Relaxed crystal structures

NbB (Cmcm), relaxed in r2SCAN:
{"group": "Cmcm", "cell": {"a": 3.3, "b": 8.745, "c": 3.167}, "sites": [["Nb", "4c", 0, 0.1453, 0.25], ["B", "4c", 0, 0.4416, 0.25]]}

VB (Pnma), relaxed in r2SCAN:
{"group": "Pnma", "cell": {"a": 5.649, "b": 2.968, "c": 4.294}, "sites": [["V", "4c", 0.1728, 0.25, 0.12], ["B", "4c", 0.0341, 0.25, 0.6081]]}
